Relaxed structures: R-3c GaF3(01-12) on Pmc21 InGaN2(010) [wurtzite (10-10)]

2 cells of GaF3(01-12) on 3 of InGaN2(010), with [01-1-1] along [001]; the film is strained by +4.7% and +3.8% in the plane and +0.4% along its normal. The learned potential PET-MAD placed the film on the substrate, for up to three pairs of terminations. DFT then relaxed up to 6 Å on each side of the interface, with the rest of the substrate held and the rest of the film rigid, and the same atoms of each slab alone.

The interface (72 F, 48 Ga, 24 In and 48 N atoms), relaxed in r2SCAN+rVV10:
192
Lattice="0 5.4497 0 -10.0234 0 0 0 0 57.6" pbc="T T F"
N -8.353 3.511 6.978
N -5.012 3.511 6.978
N -1.671 3.511 6.978
Ga -8.356 5.277 7.344
Ga -5.015 5.277 7.344
Ga -1.673 5.277 7.344
N -6.685 0.595 7.927
N -3.344 0.595 7.927
N -0.003 0.595 7.927
In -6.681 2.744 7.926
In -3.34 2.744 7.926
In 0.001 2.744 7.926
N -6.684 3.261 10.089
N -3.343 3.261 10.089
N -0.002 3.261 10.089
In -6.685 5.421 10.079
In -3.344 5.421 10.079
In -0.003 5.421 10.079
Ga -8.354 2.728 10.991
Ga -5.013 2.728 10.991
Ga -1.671 2.728 10.991
N -8.355 0.78 11.102
N -5.014 0.78 11.102
N -1.673 0.78 11.102
N -8.353 3.499 12.78
N -5.012 3.499 12.78
N -1.671 3.499 12.78
Ga -8.353 5.442 12.879
Ga -5.012 5.442 12.879
Ga -1.671 5.442 12.879
N -6.682 0.553 13.788
N -3.341 0.553 13.788
N 0 0.553 13.788
In -6.682 2.724 13.854
In -3.341 2.724 13.854
In 0 2.724 13.854
N -6.682 3.278 15.944
N -3.341 3.278 15.944
N 0 3.278 15.944
In -6.682 5.449 15.877
In -3.341 5.449 15.877
In 0 5.449 15.877
Ga -8.353 2.717 16.852
Ga -5.012 2.717 16.852
Ga -1.671 2.717 16.852
N -8.353 0.774 16.951
N -5.012 0.774 16.951
N -1.671 0.774 16.951
N -8.353 3.499 18.629
N -5.012 3.499 18.629
N -1.671 3.499 18.629
Ga -8.353 5.442 18.728
Ga -5.012 5.442 18.728
Ga -1.671 5.442 18.728
N -6.682 0.553 19.637
N -3.341 0.553 19.637
N 0 0.553 19.637
In -6.682 2.724 19.702
In -3.341 2.724 19.702
In 0 2.724 19.702
In -6.682 5.449 21.726
In -3.341 5.449 21.726
In 0 5.449 21.726
N -6.682 3.278 21.792
N -3.341 3.278 21.792
N 0 3.278 21.792
Ga -8.353 2.717 22.701
Ga -5.012 2.717 22.701
Ga -1.671 2.717 22.701
N -8.353 0.774 22.8
N -5.012 0.774 22.8
N -1.671 0.774 22.8
N -1.717 3.518 24.436
N -8.349 3.51 24.463
N -4.979 3.516 24.457
Ga -8.338 0.004 24.592
Ga -4.986 0.007 24.617
Ga -1.705 5.448 24.602
N -0.026 0.541 25.434
In -0.039 2.688 25.405
N -6.645 0.554 25.499
In -6.658 2.712 25.462
In -3.336 2.716 25.534
N -3.34 0.537 25.674
N -0.134 3.297 27.447
N -6.635 3.345 27.531
In -10.012 5.431 27.544
N -3.325 3.283 27.624
In -6.654 0.033 27.668
In -3.344 0.008 27.956
Ga -8.386 2.639 28.075
N -8.373 0.869 28.377
Ga -1.668 2.628 28.363
Ga -5.044 2.662 28.351
N -1.49 0.802 28.858
N -5.097 0.881 28.975
F -8.755 3.871 29.442
F -4.704 3.804 29.803
F -2.11 2.938 30.349
F -6.948 2.431 30.67
Ga -1.01 0.805 30.803
F -7.225 5.146 30.823
Ga -5.755 0.872 30.925
F -2.693 5.336 30.95
F -9.626 2.123 31.112
Ga -8.378 3.632 31.188
Ga -3.59 3.722 31.329
F -9.933 4.828 31.377
F -4.327 2.022 31.572
F -4.947 4.859 31.911
F -1.378 1.145 32.708
F -6.429 1.163 32.826
F -7.828 3.705 32.905
F -2.696 3.703 32.936
F -9.447 0.001 34.21
F -9.867 2.747 34.22
F -4.852 2.795 34.235
F -4.367 0.064 34.303
Ga -5.885 1.185 34.599
Ga -0.892 1.178 34.577
Ga -8.393 3.895 34.676
Ga -3.378 3.905 34.671
F -7.383 2.308 35.044
F -2.371 2.308 35.044
F -6.903 5.034 35.042
F -1.891 5.034 35.042
F -5.294 1.368 36.402
F -0.282 1.368 36.402
F -8.988 4.091 36.402
F -3.977 4.091 36.402
F -7.387 0.429 37.755
F -2.376 0.429 37.755
F -6.899 3.153 37.758
F -1.887 3.153 37.758
Ga -5.89 1.555 38.179
Ga -0.878 1.555 38.179
Ga -8.396 4.282 38.171
Ga -3.385 4.282 38.171
F -9.409 2.688 38.588
F -4.397 2.688 38.588
F -9.889 5.413 38.59
F -4.877 5.413 38.59
F -6.482 1.745 39.948
F -1.471 1.745 39.948
F -7.8 4.472 39.948
F -2.788 4.472 39.948
F -9.405 0.808 41.304
F -4.393 0.808 41.304
F -9.893 3.533 41.301
F -4.881 3.533 41.301
Ga -5.891 1.937 41.717
Ga -0.879 1.937 41.717
Ga -8.396 4.659 41.725
Ga -3.384 4.659 41.725
F -6.903 0.343 42.134
F -1.891 0.343 42.134
F -7.383 3.067 42.137
F -2.371 3.067 42.137
F -5.294 2.127 43.494
F -0.282 2.127 43.494
F -8.988 4.849 43.494
F -3.977 4.849 43.494
F -7.387 1.187 44.847
F -2.376 1.187 44.847
F -6.899 3.912 44.85
F -1.887 3.912 44.85
Ga -8.398 5.045 45.232
Ga -3.386 5.045 45.232
Ga -5.901 2.321 45.295
Ga -0.889 2.321 45.295
F -9.867 0.743 45.67
F -4.856 0.743 45.67
F -9.432 3.472 45.672
F -4.421 3.472 45.672
F -7.739 5.149 46.966
F -2.727 5.149 46.966
F -6.438 2.417 47.12
F -1.426 2.417 47.12
F -9.565 1.209 48.483
F -4.553 1.209 48.483
F -9.896 4.101 48.457
F -4.885 4.101 48.457
Ga -8.426 5.209 48.675
Ga -3.414 5.209 48.675
Ga -5.961 2.498 48.985
Ga -0.949 2.498 48.985
F -7.462 3.732 49.246
F -2.45 3.732 49.246
F -7.141 0.94 49.296
F -2.129 0.94 49.296
F -5.39 2.599 50.623
F -0.378 2.599 50.623

The strained slab of R-3c GaF3(01-12) alone (72 F and 24 Ga atoms), relaxed in r2SCAN+rVV10:
96
Lattice="0 5.4497 0 -10.0234 0 0 0 0 34.56" pbc="T T F"
F -8.888 3.674 6.614
F -3.879 3.675 6.629
F -2.12 5.288 7.947
F -6.824 2.505 7.998
F -1.823 2.5 7.982
F -7.123 5.288 7.955
Ga -8.322 3.745 8.258
Ga -3.308 3.745 8.27
Ga -5.856 1.034 8.573
Ga -0.848 1.034 8.563
F -9.411 2.152 8.759
F -4.394 2.151 8.77
F -9.726 5.039 8.755
F -4.715 5.037 8.769
F -7.85 3.818 10.124
F -2.821 3.816 10.132
F -6.538 1.097 10.284
F -1.527 1.094 10.275
F -9.432 0.04 11.584
F -4.421 0.039 11.59
F -9.862 2.762 11.575
F -4.851 2.761 11.58
Ga -8.385 3.913 11.949
Ga -5.887 1.192 12.02
Ga -0.876 1.191 12.016
Ga -3.373 3.913 11.95
F -7.383 2.325 12.397
F -2.371 2.325 12.397
F -6.903 5.05 12.394
F -1.891 5.05 12.394
F -5.293 1.384 13.754
F -0.282 1.384 13.754
F -8.988 4.107 13.754
F -3.976 4.107 13.754
F -7.387 0.445 15.107
F -2.375 0.445 15.107
F -6.899 3.17 15.11
F -1.887 3.17 15.11
Ga -5.89 1.571 15.531
Ga -0.878 1.571 15.531
Ga -8.396 4.299 15.524
Ga -3.384 4.299 15.524
F -9.408 2.705 15.94
F -4.397 2.705 15.94
F -9.889 5.429 15.943
F -4.877 5.429 15.943
F -6.482 1.761 17.3
F -1.47 1.761 17.3
F -7.799 4.488 17.3
F -2.787 4.488 17.3
F -9.405 0.824 18.656
F -4.393 0.824 18.656
F -9.893 3.549 18.653
F -4.881 3.549 18.653
Ga -5.89 1.953 19.07
Ga -0.878 1.953 19.07
Ga -8.395 4.676 19.077
Ga -3.384 4.676 19.077
F -6.903 0.359 19.486
F -1.891 0.359 19.486
F -7.383 3.084 19.489
F -2.371 3.084 19.489
F -5.293 2.143 20.846
F -0.282 2.143 20.846
F -8.988 4.866 20.846
F -3.976 4.866 20.846
F -7.387 1.204 22.199
F -2.375 1.204 22.199
F -6.899 3.928 22.202
F -1.887 3.928 22.202
Ga -5.9 2.338 22.647
Ga -0.889 2.338 22.647
Ga -8.397 5.061 22.584
Ga -3.385 5.061 22.584
F -9.867 0.759 23.023
F -4.855 0.759 23.023
F -9.432 3.488 23.025
F -4.42 3.488 23.025
F -7.738 5.166 24.318
F -2.726 5.166 24.318
F -6.438 2.433 24.473
F -1.426 2.433 24.473
F -9.564 1.225 25.835
F -4.553 1.225 25.835
F -9.896 4.118 25.809
F -4.884 4.118 25.809
Ga -8.425 5.225 26.027
Ga -3.414 5.225 26.027
Ga -5.961 2.514 26.338
Ga -0.949 2.514 26.338
F -7.14 0.956 26.649
F -2.128 0.956 26.649
F -7.462 3.748 26.598
F -2.45 3.748 26.598
F -5.389 2.615 27.976
F -0.378 2.615 27.976

The interface (72 F, 48 Ga, 24 In and 48 N atoms), relaxed in r2SCAN+rVV10:
192
Lattice="0 5.4497 0 -10.0234 0 0 0 0 57.6" pbc="T T F"
N -10.022 3.218 6.91
N -6.681 3.218 6.91
N -3.34 3.218 6.91
In -6.683 5.247 7.136
In -3.342 5.247 7.136
In -0.001 5.247 7.136
Ga -8.351 2.714 7.749
Ga -5.01 2.714 7.749
Ga -1.669 2.714 7.749
N -8.354 0.776 7.951
N -5.013 0.776 7.951
N -1.672 0.776 7.951
N -8.353 3.503 9.602
N -5.012 3.503 9.602
N -1.671 3.503 9.602
Ga -8.353 5.433 9.774
Ga -5.011 5.433 9.774
Ga -1.67 5.433 9.774
N -6.682 0.567 10.626
N -3.341 0.567 10.626
N 0 0.567 10.626
In -6.682 2.741 10.671
In -3.341 2.741 10.671
In 0 2.741 10.671
In -6.682 5.449 12.708
In -3.341 5.449 12.708
In 0 5.449 12.708
N -6.682 3.278 12.774
N -3.341 3.278 12.774
N 0 3.278 12.774
Ga -8.353 2.717 13.683
Ga -5.012 2.717 13.683
Ga -1.671 2.717 13.683
N -8.353 0.774 13.781
N -5.012 0.774 13.781
N -1.671 0.774 13.781
N -8.353 3.499 15.459
N -5.012 3.499 15.459
N -1.671 3.499 15.459
Ga -8.353 5.442 15.558
Ga -5.012 5.442 15.558
Ga -1.671 5.442 15.558
N -6.682 0.553 16.467
N -3.341 0.553 16.467
N 0 0.553 16.467
In -6.682 2.724 16.533
In -3.341 2.724 16.533
In 0 2.724 16.533
N -6.682 3.278 18.622
N -3.341 3.278 18.622
N 0 3.278 18.622
In -6.682 5.449 18.556
In -3.341 5.449 18.556
In 0 5.449 18.556
Ga -8.353 2.717 19.531
Ga -5.012 2.717 19.531
Ga -1.671 2.717 19.531
N -8.353 0.774 19.63
N -5.012 0.774 19.63
N -1.671 0.774 19.63
N -8.353 3.499 21.308
N -5.012 3.499 21.308
N -1.671 3.499 21.308
Ga -8.353 5.442 21.406
Ga -5.012 5.442 21.406
Ga -1.671 5.442 21.406
N -6.682 0.553 22.315
N -3.341 0.553 22.315
N 0 0.553 22.315
In -6.682 2.724 22.381
In -3.341 2.724 22.381
In 0 2.724 22.381
In -9.982 0.029 24.443
In -6.689 0.017 24.434
In -3.359 0.025 24.434
N -6.697 3.297 24.435
N -3.348 3.3 24.431
N -9.987 3.296 24.472
Ga -5.025 2.73 25.283
Ga -1.673 2.726 25.29
N -1.659 0.792 25.445
Ga -8.319 2.733 25.363
N -5.047 0.799 25.541
N -8.309 0.792 25.607
N -5.032 3.537 27.012
N -1.678 3.524 27.057
N -8.291 3.525 27.183
Ga -1.662 5.448 27.297
Ga -4.947 5.434 27.375
Ga -8.396 5.443 27.458
In -3.337 2.599 27.938
In -0.009 2.561 27.903
N -3.301 0.546 28.134
In -6.613 2.632 28.059
N -0.044 0.528 28.205
N -6.642 0.547 28.547
F -4.811 3.272 29.507
F -0.35 3.48 29.739
Ga -6.791 0.556 30.547
F -7.992 2.2 30.507
F -8.258 4.808 30.685
F -2.879 2.061 30.774
F -3.093 4.733 30.817
Ga -1.837 0.571 31.314
Ga -4.365 3.305 31.269
Ga -9.37 3.354 31.255
F -5.495 1.759 31.362
F -5.741 4.611 31.394
F -0.401 1.736 31.589
F -0.699 4.634 31.822
F -7.395 0.706 32.871
F -2.542 0.723 33.019
F -8.742 3.362 32.976
F -3.779 3.36 32.987
F -5.835 2.363 34.319
F -0.848 2.366 34.33
F -5.397 5.07 34.327
F -0.422 5.074 34.377
Ga -6.908 0.78 34.644
Ga -1.885 0.785 34.774
Ga -9.379 3.501 34.761
Ga -4.398 3.506 34.777
F -8.393 1.916 35.154
F -3.381 1.916 35.154
F -7.912 4.641 35.151
F -2.901 4.641 35.151
F -6.303 0.975 36.512
F -1.292 0.975 36.512
F -9.998 3.698 36.512
F -4.986 3.698 36.512
F -8.396 0.036 37.865
F -3.385 0.036 37.865
F -7.909 2.76 37.867
F -2.897 2.76 37.867
Ga -6.899 1.162 38.289
Ga -1.888 1.162 38.289
Ga -9.406 3.89 38.281
Ga -4.394 3.89 38.281
F -5.407 2.295 38.697
F -0.395 2.295 38.697
F -5.887 5.02 38.7
F -0.875 5.02 38.7
F -7.492 1.352 40.058
F -2.48 1.352 40.058
F -8.809 4.079 40.058
F -3.797 4.079 40.058
F -5.403 0.415 41.413
F -0.391 0.415 41.413
F -5.891 3.14 41.411
F -0.879 3.14 41.411
Ga -6.9 1.544 41.827
Ga -1.888 1.544 41.827
Ga -9.405 4.266 41.835
Ga -4.394 4.266 41.835
F -8.393 2.674 42.246
F -3.381 2.674 42.246
F -7.912 5.4 42.244
F -2.901 5.4 42.244
F -6.303 1.734 43.604
F -1.292 1.734 43.604
F -9.998 4.457 43.604
F -4.986 4.457 43.604
F -8.396 0.794 44.957
F -3.385 0.794 44.957
F -7.909 3.519 44.959
F -2.897 3.519 44.959
Ga -9.407 4.652 45.342
Ga -4.395 4.652 45.342
Ga -6.91 1.929 45.405
Ga -1.898 1.929 45.405
F -5.865 0.35 45.78
F -0.853 0.35 45.78
F -5.43 3.079 45.782
F -0.418 3.079 45.782
F -8.748 4.756 47.076
F -3.736 4.756 47.076
F -7.447 2.024 47.23
F -2.436 2.024 47.23
F -5.563 0.816 48.593
F -0.551 0.816 48.593
F -5.894 3.709 48.567
F -0.882 3.709 48.567
Ga -9.435 4.816 48.785
Ga -4.423 4.816 48.785
Ga -6.97 2.105 49.095
Ga -1.959 2.105 49.095
F -8.15 0.547 49.406
F -3.138 0.547 49.406
F -8.471 3.339 49.355
F -3.46 3.339 49.355
F -6.399 2.206 50.733
F -1.388 2.206 50.733
